Relaxed structures: HgIn4P4Te

In HgIn4P4Te, every In atom was replaced by Al, Sc, Ga or Tl. Each began in the structure of HgIn4P4Te, and the atoms and the lattice relaxed within its symmetry.

HgIn4P4Te (R3m), relaxed in MS0 (VASP):
{"group": "R3m", "cell": {"a": 4.239, "c": 52.82}, "sites": [["Hg", "3a", 0, 0, 0.9956], ["In", "3a", 0, 0, 0.2024], ["In", "3a", 0, 0, 0.4071], ["In", "3a", 0, 0, 0.6003], ["In", "3a", 0, 0, 0.8047], ["P", "3a", 0, 0, 0.1536], ["P", "3a", 0, 0, 0.5514], ["P", "3a", 0, 0, 0.7559], ["P", "3a", 0, 0, 0.949], ["Te", "3a", 0, 0, 0.3541]]}

HgIn4P4Te (R3m), relaxed in HSE06 (our DFT code):
{"group": "R3m", "cell": {"a": 4.231, "c": 52.826}, "sites": [["Hg", "3a", 0, 0, 0.0051], ["In", "3a", 0, 0, 0.195], ["In", "3a", 0, 0, 0.4002], ["In", "3a", 0, 0, 0.5922], ["In", "3a", 0, 0, 0.7976], ["P", "3a", 0, 0, 0.0517], ["P", "3a", 0, 0, 0.2436], ["P", "3a", 0, 0, 0.4489], ["P", "3a", 0, 0, 0.8462], ["Te", "3a", 0, 0, 0.6453]]}

HgIn4P4Te (R3m), relaxed in r2SCANh+SOC (our DFT code):
{"group": "R3m", "cell": {"a": 4.22, "c": 52.692}, "sites": [["Hg", "3a", 0, 0, 0.0052], ["In", "3a", 0, 0, 0.195], ["In", "3a", 0, 0, 0.4001], ["In", "3a", 0, 0, 0.5923], ["In", "3a", 0, 0, 0.7976], ["P", "3a", 0, 0, 0.0516], ["P", "3a", 0, 0, 0.2437], ["P", "3a", 0, 0, 0.4488], ["P", "3a", 0, 0, 0.8462], ["Te", "3a", 0, 0, 0.6454]]}

HgIn4P4Te (R3m), relaxed in LDA (CP2K):
{"group": "R3m", "cell": {"a": 4.187, "c": 52.264}, "sites": [["Hg", "3a", 0, 0, 0.0051], ["In", "3a", 0, 0, 0.1949], ["In", "3a", 0, 0, 0.4002], ["In", "3a", 0, 0, 0.5922], ["In", "3a", 0, 0, 0.7976], ["P", "3a", 0, 0, 0.0517], ["P", "3a", 0, 0, 0.2436], ["P", "3a", 0, 0, 0.4489], ["P", "3a", 0, 0, 0.8462], ["Te", "3a", 0, 0, 0.6454]]}

HgAl4P4Te (R3m), relaxed in PBEsol (our DFT code):
{"group": "R3m", "cell": {"a": 3.948, "c": 50.165}, "sites": [["Al", "3a", 0, 0, 0.1939], ["Al", "3a", 0, 0, 0.4029], ["Al", "3a", 0, 0, 0.5893], ["Al", "3a", 0, 0, 0.7985], ["Hg", "3a", 0, 0, 0.0069], ["P", "3a", 0, 0, 0.0552], ["P", "3a", 0, 0, 0.2414], ["P", "3a", 0, 0, 0.4503], ["P", "3a", 0, 0, 0.8458], ["Te", "3a", 0, 0, 0.6414]]}

HgAl4P4Te (R3m), relaxed in MS0 (VASP):
{"group": "R3m", "cell": {"a": 3.961, "c": 50.189}, "sites": [["Al", "3a", 0, 0, 0.1941], ["Al", "3a", 0, 0, 0.4026], ["Al", "3a", 0, 0, 0.5897], ["Al", "3a", 0, 0, 0.7985], ["Hg", "3a", 0, 0, 0.0063], ["P", "3a", 0, 0, 0.0549], ["P", "3a", 0, 0, 0.2416], ["P", "3a", 0, 0, 0.4502], ["P", "3a", 0, 0, 0.8459], ["Te", "3a", 0, 0, 0.6419]]}

HgAl4P4Te (R3m), relaxed in HSE06 (our DFT code):
{"group": "R3m", "cell": {"a": 3.96, "c": 50.256}, "sites": [["Al", "3a", 0, 0, 0.1941], ["Al", "3a", 0, 0, 0.4029], ["Al", "3a", 0, 0, 0.5895], ["Al", "3a", 0, 0, 0.7985], ["Hg", "3a", 0, 0, 0.0067], ["P", "3a", 0, 0, 0.0552], ["P", "3a", 0, 0, 0.2414], ["P", "3a", 0, 0, 0.4503], ["P", "3a", 0, 0, 0.8459], ["Te", "3a", 0, 0, 0.6413]]}

HgSc4P4Te (R3m), unstable to distortion according to a learned potential, relaxed in PBEsol (our DFT code):
{"group": "R3m", "cell": {"a": 3.699, "c": 50.232}, "sites": [["Hg", "3a", 0, 0, 0.0098], ["P", "3a", 0, 0, 0.0805], ["P", "3a", 0, 0, 0.2632], ["P", "3a", 0, 0, 0.4743], ["P", "3a", 0, 0, 0.8681], ["Sc", "3a", 0, 0, 0.1707], ["Sc", "3a", 0, 0, 0.3855], ["Sc", "3a", 0, 0, 0.5637], ["Sc", "3a", 0, 0, 0.778], ["Te", "3a", 0, 0, 0.6321]]}

HgSc4P4Te (R3m), unstable to distortion according to a learned potential, relaxed in MS0 (VASP):
{"group": "R3m", "cell": {"a": 3.764, "c": 50.487}, "sites": [["Hg", "3a", 0, 0, 0.0083], ["P", "3a", 0, 0, 0.0793], ["P", "3a", 0, 0, 0.2642], ["P", "3a", 0, 0, 0.474], ["P", "3a", 0, 0, 0.8688], ["Sc", "3a", 0, 0, 0.1711], ["Sc", "3a", 0, 0, 0.3835], ["Sc", "3a", 0, 0, 0.5654], ["Sc", "3a", 0, 0, 0.7772], ["Te", "3a", 0, 0, 0.6341]]}

HgSc4P4Te (R3m), unstable to distortion according to a learned potential, relaxed in HSE06 (our DFT code):
{"group": "R3m", "cell": {"a": 3.73, "c": 50.831}, "sites": [["Hg", "3a", 0, 0, 0.9908], ["P", "3a", 0, 0, 0.1319], ["P", "3a", 0, 0, 0.5257], ["P", "3a", 0, 0, 0.7367], ["P", "3a", 0, 0, 0.9196], ["Sc", "3a", 0, 0, 0.2219], ["Sc", "3a", 0, 0, 0.4359], ["Sc", "3a", 0, 0, 0.6147], ["Sc", "3a", 0, 0, 0.8291], ["Te", "3a", 0, 0, 0.3678]]}

HgGa4P4Te (R3m), relaxed in PBEsol (our DFT code):
{"group": "R3m", "cell": {"a": 3.931, "c": 50.169}, "sites": [["Ga", "3a", 0, 0, 0.1939], ["Ga", "3a", 0, 0, 0.4033], ["Ga", "3a", 0, 0, 0.589], ["Ga", "3a", 0, 0, 0.7987], ["Hg", "3a", 0, 0, 0.007], ["P", "3a", 0, 0, 0.0552], ["P", "3a", 0, 0, 0.2412], ["P", "3a", 0, 0, 0.4505], ["P", "3a", 0, 0, 0.8458], ["Te", "3a", 0, 0, 0.6413]]}

HgGa4P4Te (R3m), relaxed in MS0 (VASP):
{"group": "R3m", "cell": {"a": 3.949, "c": 50.266}, "sites": [["Ga", "3a", 0, 0, 0.202], ["Ga", "3a", 0, 0, 0.4103], ["Ga", "3a", 0, 0, 0.5966], ["Ga", "3a", 0, 0, 0.806], ["Hg", "3a", 0, 0, 0.9934], ["P", "3a", 0, 0, 0.1545], ["P", "3a", 0, 0, 0.5497], ["P", "3a", 0, 0, 0.7586], ["P", "3a", 0, 0, 0.9449], ["Te", "3a", 0, 0, 0.3581]]}

HgGa4P4Te (R3m), relaxed in HSE06 (our DFT code):
{"group": "R3m", "cell": {"a": 3.954, "c": 50.359}, "sites": [["Ga", "3a", 0, 0, 0.1941], ["Ga", "3a", 0, 0, 0.4031], ["Ga", "3a", 0, 0, 0.5894], ["Ga", "3a", 0, 0, 0.7986], ["Hg", "3a", 0, 0, 0.0067], ["P", "3a", 0, 0, 0.0551], ["P", "3a", 0, 0, 0.2413], ["P", "3a", 0, 0, 0.4504], ["P", "3a", 0, 0, 0.8458], ["Te", "3a", 0, 0, 0.6413]]}

HgTl4P4Te (R3m), relaxed in PBEsol (our DFT code):
{"group": "R3m", "cell": {"a": 4.307, "c": 53.281}, "sites": [["Hg", "3a", 0, 0, 0.9953], ["P", "3a", 0, 0, 0.1535], ["P", "3a", 0, 0, 0.5514], ["P", "3a", 0, 0, 0.7556], ["P", "3a", 0, 0, 0.9493], ["Te", "3a", 0, 0, 0.3533], ["Tl", "3a", 0, 0, 0.2026], ["Tl", "3a", 0, 0, 0.4076], ["Tl", "3a", 0, 0, 0.6006], ["Tl", "3a", 0, 0, 0.805]]}

HgTl4P4Te (R3m), relaxed in MS0 (VASP):
{"group": "R3m", "cell": {"a": 4.322, "c": 53.497}, "sites": [["Hg", "3a", 0, 0, 0.996], ["P", "3a", 0, 0, 0.1535], ["P", "3a", 0, 0, 0.5516], ["P", "3a", 0, 0, 0.7553], ["P", "3a", 0, 0, 0.9497], ["Te", "3a", 0, 0, 0.3529], ["Tl", "3a", 0, 0, 0.2027], ["Tl", "3a", 0, 0, 0.4068], ["Tl", "3a", 0, 0, 0.6009], ["Tl", "3a", 0, 0, 0.8047]]}

HgTl4P4Te (R3m), relaxed in HSE06 (our DFT code):
{"group": "R3m", "cell": {"a": 4.313, "c": 53.604}, "sites": [["Hg", "3a", 0, 0, 0.0047], ["P", "3a", 0, 0, 0.0508], ["P", "3a", 0, 0, 0.2442], ["P", "3a", 0, 0, 0.4485], ["P", "3a", 0, 0, 0.8464], ["Te", "3a", 0, 0, 0.6465], ["Tl", "3a", 0, 0, 0.1951], ["Tl", "3a", 0, 0, 0.3995], ["Tl", "3a", 0, 0, 0.5927], ["Tl", "3a", 0, 0, 0.7973]]}

HgTl4P4Te (R3m), relaxed in r2SCANh+SOC (our DFT code):
{"group": "R3m", "cell": {"a": 4.288, "c": 53.435}, "sites": [["Hg", "3a", 0, 0, 0.0051], ["P", "3a", 0, 0, 0.0508], ["P", "3a", 0, 0, 0.2442], ["P", "3a", 0, 0, 0.4486], ["P", "3a", 0, 0, 0.8463], ["Te", "3a", 0, 0, 0.6464], ["Tl", "3a", 0, 0, 0.1951], ["Tl", "3a", 0, 0, 0.3996], ["Tl", "3a", 0, 0, 0.5925], ["Tl", "3a", 0, 0, 0.7973]]}

HgTl4P4Te (R3m), relaxed in LDA (CP2K):
{"group": "R3m", "cell": {"a": 4.285, "c": 52.936}, "sites": [["Hg", "3a", 0, 0, 0.9953], ["P", "3a", 0, 0, 0.1535], ["P", "3a", 0, 0, 0.5514], ["P", "3a", 0, 0, 0.7556], ["P", "3a", 0, 0, 0.9493], ["Te", "3a", 0, 0, 0.3532], ["Tl", "3a", 0, 0, 0.2026], ["Tl", "3a", 0, 0, 0.4077], ["Tl", "3a", 0, 0, 0.6006], ["Tl", "3a", 0, 0, 0.8051]]}

HgSc4P4Te (R3m), held on the lattice of HgIn4P4Te, relaxed in r2SCAN (our DFT code):
{"group": "R3m", "cell": {"a": 4.235, "c": 52.922}, "sites": [["Hg", "3a", 0, 0, 0.006], ["P", "3a", 0, 0, 0.0525], ["P", "3a", 0, 0, 0.2435], ["P", "3a", 0, 0, 0.4488], ["P", "3a", 0, 0, 0.8461], ["Sc", "3a", 0, 0, 0.1948], ["Sc", "3a", 0, 0, 0.4001], ["Sc", "3a", 0, 0, 0.5918], ["Sc", "3a", 0, 0, 0.7974], ["Te", "3a", 0, 0, 0.6448]]}

HgSc4P4Te (R3m), held on the lattice of HgIn4P4Te, relaxed in PBEsol (our DFT code):
{"group": "R3m", "cell": {"a": 4.214, "c": 52.596}, "sites": [["Hg", "3a", 0, 0, 0.9941], ["P", "3a", 0, 0, 0.1538], ["P", "3a", 0, 0, 0.5511], ["P", "3a", 0, 0, 0.7565], ["P", "3a", 0, 0, 0.9475], ["Sc", "3a", 0, 0, 0.2026], ["Sc", "3a", 0, 0, 0.4083], ["Sc", "3a", 0, 0, 0.5998], ["Sc", "3a", 0, 0, 0.8053], ["Te", "3a", 0, 0, 0.3552]]}

HgSc4P4Te (R3m), held on the lattice of HgIn4P4Te, relaxed in MS0 (VASP):
{"group": "R3m", "cell": {"a": 4.24, "c": 52.803}, "sites": [["Hg", "3a", 0, 0, 0.0051], ["P", "3a", 0, 0, 0.0517], ["P", "3a", 0, 0, 0.2443], ["P", "3a", 0, 0, 0.4482], ["P", "3a", 0, 0, 0.8462], ["Sc", "3a", 0, 0, 0.1952], ["Sc", "3a", 0, 0, 0.3991], ["Sc", "3a", 0, 0, 0.5928], ["Sc", "3a", 0, 0, 0.7971], ["Te", "3a", 0, 0, 0.6461]]}

HgSc4P4Te (R3m), held on the lattice of HgIn4P4Te, relaxed in HSE06 (our DFT code):
{"group": "R3m", "cell": {"a": 4.232, "c": 52.804}, "sites": [["Hg", "3a", 0, 0, 0.0057], ["P", "3a", 0, 0, 0.0524], ["P", "3a", 0, 0, 0.2436], ["P", "3a", 0, 0, 0.4488], ["P", "3a", 0, 0, 0.8462], ["Sc", "3a", 0, 0, 0.1948], ["Sc", "3a", 0, 0, 0.4], ["Sc", "3a", 0, 0, 0.5919], ["Sc", "3a", 0, 0, 0.7974], ["Te", "3a", 0, 0, 0.645]]}
